Relaxed structures: Im-3m Nb(111) on P-3m1 BaMg2Sb2(0001)

1 cell of Nb(111) on 1 of BaMg2Sb2(0001), with [01-1] along [11-20]; the film is strained by +2.5% and +2.5% in the plane and −3.5% along its normal. The learned potential PET-MAD placed the film on the substrate, for up to three pairs of terminations. DFT then relaxed up to 6 Å on each side of the interface, with the rest of the substrate held and the rest of the film rigid, and the same atoms of each slab alone.

The interface (Ba3Mg6Nb13Sb6), relaxed in r2SCAN+rVV10:
28
Lattice="4.7759 0 0 -2.3879 4.136 0 0 0 48" pbc="T T F"
Mg 2.384 1.381 6.992
Sb -0.002 2.758 7.526
Ba 0.001 0.003 9.83
Sb 2.388 1.379 12.013
Mg 0 2.757 12.89
Mg 2.388 1.379 14.908
Sb 0 2.757 15.786
Ba 0 0 17.974
Sb 2.388 1.379 20.162
Mg 0 2.757 21.039
Mg 2.388 1.379 23.057
Sb 0 2.757 23.935
Ba 4.771 0.002 26.094
Sb 2.378 1.384 28.315
Mg -0.009 2.761 29.269
Nb 4.766 0.004 30.39
Nb 2.377 1.384 31.209
Nb -0.005 2.759 32.136
Nb 4.761 0.007 32.987
Nb 2.366 1.39 33.964
Nb -0.039 2.779 34.904
Nb 4.717 0.033 35.766
Nb 2.328 1.411 36.692
Nb -0.061 2.789 37.611
Nb 4.715 0.033 38.496
Nb 2.33 1.417 39.535
Nb -0.058 2.794 40.303
Nb 4.715 0.035 40.978

The strained slab of Im-3m Nb(111) alone (Nb13), relaxed in r2SCAN+rVV10:
13
Lattice="4.7759 0 0 -2.3879 4.136 0 0 0 24" pbc="T T F"
Nb 4.752 0.01 6.832
Nb 2.362 1.39 7.534
Nb -0.022 2.767 8.265
Nb 4.754 0.009 9.306
Nb 2.36 1.391 10.217
Nb -0.034 2.772 11.107
Nb 4.737 0.018 12
Nb 2.348 1.396 12.926
Nb -0.041 2.774 13.845
Nb 4.735 0.018 14.73
Nb 2.35 1.402 15.769
Nb -0.038 2.779 16.537
Nb 4.735 0.02 17.212
